Relaxed surfaces of SbInLi2 (Fm-3m)

Miller indices refer to the conventional cell with roughly a = 6.7 Å. A slab's termination, or an adsorbate's site, needn't be the most stable one. Unless it was free, the lattice is the bulk crystal's, which may come from another functional.

A (111) slab (8 In, 16 Li and 8 Sb atoms), relaxed in r2SCAN+rVV10:
32
Lattice="4.8891 0 0 0 8.4682 0 0 0 30.3078" pbc="T T F"
In 0 2.674 7.177
Li 2.445 1.102 8.106
Li 0 5.6 8.437
Sb 2.445 3.994 8.837
Sb 0 8.427 9.247
Li 2.445 6.733 9.83
Li 0 2.822 10.281
In 2.445 1.08 11.052
In 0 5.677 11.363
Li 2.445 3.949 11.794
Li 0 0.053 12.4
Sb 2.445 6.874 12.967
Sb 0 2.879 13.283
Li 2.445 1.19 13.996
Li 0 5.813 14.39
In 2.445 4.073 14.893
In 0 0.161 15.415
Li 2.445 6.889 15.918
Li 0 3.044 16.312
Sb 2.445 1.356 17.025
Sb 0 5.829 17.341
Li 2.445 4.181 17.908
Li 0 0.285 18.513
In 2.445 7.025 18.945
In 0 3.154 19.256
Li 2.445 1.412 20.026
Li 0 5.97 20.478
Sb 2.445 4.276 21.061
Sb 0 0.24 21.471
Li 2.445 7.102 21.87
Li 0 3.132 22.202
In 2.445 1.56 23.131

A (111) slab (4 In, 8 Li and 4 Sb atoms), relaxed in r2SCAN+rVV10 with the first 6 atoms held:
16
Lattice="4.8891 0 0 -2.4446 4.2341 0 0 0 29.3098" pbc="T T F"
Li 0 0 12.16
Sb 0 2.823 13.158
Li 2.445 1.411 14.156
In 0 0 15.154
Li 0 2.823 16.152
Sb 2.445 1.411 17.15
In 0 2.823 7.059
Li 2.445 1.411 8.489
Sb 0 0 8.983
Li 0 2.823 10.199
In 2.445 1.411 11.324
Li 0 0 18.199
In 0 2.823 19.161
Li 2.445 1.411 20.489
Sb 0 0 21.12
Li 0 2.823 22.059

A (211) slab (8 In, 16 Li and 8 Sb atoms), relaxed in r2SCAN+rVV10:
32
Lattice="4.8891 0 0 0 11.9759 0 0 0 24.2196" pbc="T T F"
In 2.445 5.829 7.316
Li 2.445 8.969 7.337
Sb 2.445 11.888 7.3
Li 2.445 2.856 7.479
In 0 1.476 8.154
Sb 0 7.582 8.311
Li 0 10.476 8.262
Li 0 4.448 8.567
In 2.445 10.255 10.019
Li 2.445 1.215 10.09
Li 2.445 7.287 10.146
Sb 2.445 4.107 10.18
Li 0 2.766 11.224
Li 0 8.833 11.186
Sb 0 11.847 11.204
In 0 5.837 11.28
In 2.445 2.147 12.94
Li 2.445 5.218 12.996
Sb 2.445 8.113 13.016
Li 2.445 11.126 13.033
Sb 0 3.877 14.04
Li 0 0.696 14.074
Li 0 6.769 14.13
In 0 9.705 14.201
Li 2.445 3.535 15.652
Sb 2.445 0.402 15.908
Li 2.445 9.484 15.958
In 2.445 6.508 16.065
Li 0 5.127 16.741
In 0 2.154 16.904
Sb 0 8.072 16.919
Li 0 10.991 16.883

A (100) slab (10 In, 20 Li and 10 Sb atoms), relaxed in r2SCAN+rVV10:
40
Lattice="6.9143 0 0 0 6.9143 0 0 0 31.6257" pbc="T T F"
Li 5.186 1.729 7.642
Li 5.186 5.186 7.642
In 0.616 0 8.172
In 2.841 3.457 8.172
Sb 3.386 0 8.988
Sb 0.072 3.457 8.988
Li 5.186 1.729 10.541
Li 5.186 5.186 10.541
Li 1.729 1.729 10.756
Li 1.729 5.186 10.756
Sb 6.785 0 12.328
Sb 3.587 3.457 12.328
In 3.613 0 12.374
In 6.759 3.457 12.374
Li 1.729 1.729 13.865
Li 1.729 5.186 13.865
Li 5.186 1.729 14.258
Li 5.186 5.186 14.258
In 0.177 0 15.813
Sb 3.318 0 15.813
Sb 0.139 3.457 15.813
In 3.28 3.457 15.813
Li 5.186 1.729 17.368
Li 5.186 5.186 17.368
Li 1.729 1.729 17.76
Li 1.729 5.186 17.76
In 3.613 0 19.251
Sb 6.785 0 19.298
Sb 3.587 3.457 19.298
In 6.759 3.457 19.251
Li 1.729 1.729 20.87
Li 1.729 5.186 20.87
Li 5.186 1.729 21.084
Li 5.186 5.186 21.084
Sb 3.386 0 22.637
Sb 0.072 3.457 22.637
In 0.616 0 23.453
In 2.841 3.457 23.453
Li 5.186 1.729 23.984
Li 5.186 5.186 23.984

A (110) slab (6 In, 12 Li and 6 Sb atoms), relaxed in r2SCAN+rVV10:
24
Lattice="4.8891 0 0 0 6.9143 0 0 0 26.5628" pbc="T T F"
Li 2.445 1.602 6.909
Li 2.445 5.312 6.909
In 0 3.457 7.163
Sb 0 0 7.369
Sb 2.445 3.457 9.272
In 2.445 0 9.408
Li 0 1.745 9.786
Li 0 5.169 9.786
Li 2.445 1.754 11.764
Li 2.445 5.161 11.764
Sb 0 0 12.263
In 0 3.457 12.299
In 2.445 0 14.264
Sb 2.445 3.457 14.299
Li 0 1.703 14.799
Li 0 5.211 14.799
Li 2.445 1.712 16.777
Li 2.445 5.202 16.777
In 0 3.457 17.154
Sb 0 0 17.291
Sb 2.445 3.457 19.194
In 2.445 0 19.4
Li 0 1.855 19.653
Li 0 5.059 19.653
